Relaxed structures: I4/mmm In(001) on Pnma Ir2Si(001)

8 cells of In(001) on 4 of Ir2Si(001), with [010] along [1-10]; the film is strained by +0.1% and −4.4% in the plane and +4.8% along its normal. The learned potential PET-MAD placed the film on the substrate, for up to three pairs of terminations. DFT then relaxed up to 6 Å on each side of the interface, with the rest of the substrate held and the rest of the film rigid, and the same atoms of each slab alone.

The interface (In40Ir64Si32), relaxed in r2SCAN+rVV10:
136
Lattice="3.9764 5.2647 0 -11.9291 5.2647 0 0 0 40.32" pbc="T T F"
Ir -2.979 1.65 7.333
Ir 0.998 1.65 7.333
Ir -6.955 6.914 7.333
Ir -2.979 6.914 7.333
Si -6.957 4.06 7.485
Si -2.98 4.06 7.485
Si 0.996 4.06 7.485
Si -6.957 9.325 7.485
Ir -8.943 5.34 8.095
Ir -4.966 5.34 8.095
Ir -0.99 5.34 8.095
Ir 2.986 5.34 8.095
Ir -4.97 2.783 8.823
Ir -0.993 2.783 8.823
Ir -8.946 8.048 8.823
Ir -4.97 8.048 8.823
Si -2.983 1.564 9.671
Si 0.993 1.564 9.671
Si -6.96 6.829 9.671
Si -2.983 6.829 9.671
Ir -6.957 4.396 9.903
Ir -2.981 4.396 9.903
Ir 0.995 4.396 9.903
Ir -6.957 9.66 9.903
Ir -0.994 0.846 10.943
Ir -8.946 6.11 10.943
Ir -4.97 6.11 10.943
Ir -0.994 6.11 10.943
Si -4.97 3.698 11.176
Si -0.993 3.698 11.176
Si -8.946 8.963 11.176
Si -4.97 8.963 11.176
Ir -2.981 2.497 11.96
Ir 0.995 2.497 11.96
Ir -6.957 7.762 11.96
Ir -2.981 7.762 11.96
Ir -10.935 5.14 12.68
Ir -6.959 5.14 12.68
Ir -2.982 5.14 12.68
Ir 0.994 5.14 12.68
Si -0.994 1.083 13.442
Si -8.947 6.348 13.442
Si -4.971 6.348 13.442
Si -0.994 6.348 13.442
Ir -4.971 3.479 13.65
Ir -0.994 3.479 13.65
Ir -8.947 8.743 13.65
Ir -4.971 8.743 13.65
Ir -2.982 1.786 14.778
Ir 0.994 1.786 14.778
Ir -6.959 7.051 14.778
Ir -2.982 7.051 14.778
Si -6.959 4.181 14.987
Si -2.982 4.181 14.987
Si 0.994 4.181 14.987
Si -6.959 9.446 14.987
Ir -8.947 5.389 15.748
Ir -4.971 5.389 15.748
Ir -0.994 5.389 15.748
Ir 2.982 5.389 15.748
Ir -4.968 2.773 16.494
Ir -0.982 2.772 16.495
Ir -8.94 8.03 16.5
Ir -4.965 8.036 16.505
Si -2.974 1.564 17.258
Si 1 1.564 17.273
Si -6.944 6.821 17.264
Si -2.975 6.831 17.273
Ir -6.951 4.419 17.482
Ir -2.976 4.415 17.466
Ir 1.005 4.419 17.479
Ir -6.953 9.683 17.475
Ir -0.984 6.121 18.54
Ir -0.998 0.859 18.551
Ir -8.938 6.108 18.552
Ir -4.942 6.113 18.568
Si -4.971 3.736 18.842
Si -0.981 3.734 18.811
Si -8.927 8.997 18.816
Si -4.959 8.988 18.848
Ir -2.996 2.548 19.605
Ir 1.018 2.542 19.622
Ir -6.943 7.774 19.602
Ir -2.953 7.805 19.639
Ir -10.866 5.203 20.377
Ir -7.016 5.196 20.427
Ir -2.94 5.222 20.376
Ir 1.021 5.252 20.475
Si -0.9 1.183 20.89
Si -4.984 6.296 20.949
Si -8.976 6.506 20.914
Si -0.985 6.5 20.87
Ir -0.999 3.478 21.257
Ir -4.985 8.633 21.328
Ir -8.873 8.798 21.28
Ir -4.914 3.546 21.386
In -2.932 1.938 22.715
In -6.954 7.48 22.824
In -2.972 7.641 22.83
In 1.039 3.595 22.969
In -2.33 4.853 23.14
In -11.492 5.183 23.096
In -8.409 4.997 23.436
In -5.216 4.607 23.922
In 1.83 6.08 25.388
In -1.177 6.805 25.622
In -8.554 8.567 25.604
In -0.053 3.175 25.675
In -5.897 6.85 25.748
In -10.198 5.753 25.823
In -7.481 3.647 26.018
In -3.067 4.193 26.062
In -2.783 1.995 28.296
In 1.69 2.653 28.296
In -5.269 3.97 28.296
In -0.795 4.628 28.296
In 3.678 5.286 28.296
In -7.754 5.944 28.296
In -3.281 6.602 28.296
In -5.766 8.576 28.296
In -0.548 2.319 30.722
In -7.507 3.635 30.722
In -3.034 4.293 30.722
In 1.44 4.951 30.722
In -9.992 5.609 30.722
In -5.519 6.267 30.722
In -1.045 6.926 30.722
In -8.004 8.242 30.722
In -2.785 1.994 33.157
In 1.688 2.652 33.157
In -5.27 3.968 33.157
In -0.797 4.626 33.157
In 3.676 5.285 33.157
In -7.756 5.943 33.157
In -3.282 6.601 33.157
In -5.767 8.575 33.157

The strained slab of I4/mmm In(001) alone (In40), relaxed in r2SCAN+rVV10:
40
Lattice="3.9764 5.2647 0 -11.9291 5.2647 0 0 0 23.04" pbc="T T F"
In -0.229 0.115 6.633
In -2.725 2.079 6.632
In 1.76 2.747 6.631
In -5.199 4.065 6.63
In -0.735 4.709 6.63
In -7.692 6.028 6.633
In -3.211 6.696 6.633
In -5.703 8.662 6.628
In -0.484 2.41 9.057
In -7.437 3.735 9.055
In -2.968 4.387 9.057
In 1.504 5.043 9.056
In -9.925 5.705 9.058
In -5.449 6.367 9.057
In -0.98 7.019 9.058
In -7.936 8.337 9.056
In -2.688 2.053 11.519
In 1.786 2.711 11.519
In -5.173 4.027 11.519
In -0.7 4.685 11.519
In 3.774 5.343 11.519
In -7.658 6.001 11.519
In -3.185 6.66 11.519
In -5.67 8.634 11.519
In -0.453 2.377 13.945
In -7.412 3.693 13.945
In -2.938 4.351 13.945
In 1.535 5.009 13.945
In -9.897 5.667 13.945
In -5.423 6.325 13.945
In -0.95 6.983 13.945
In -7.909 8.299 13.945
In -2.69 2.052 16.381
In 1.784 2.71 16.381
In -5.175 4.026 16.381
In -0.701 4.684 16.381
In 3.772 5.342 16.381
In -7.66 6 16.381
In -3.187 6.658 16.381
In -5.672 8.632 16.381
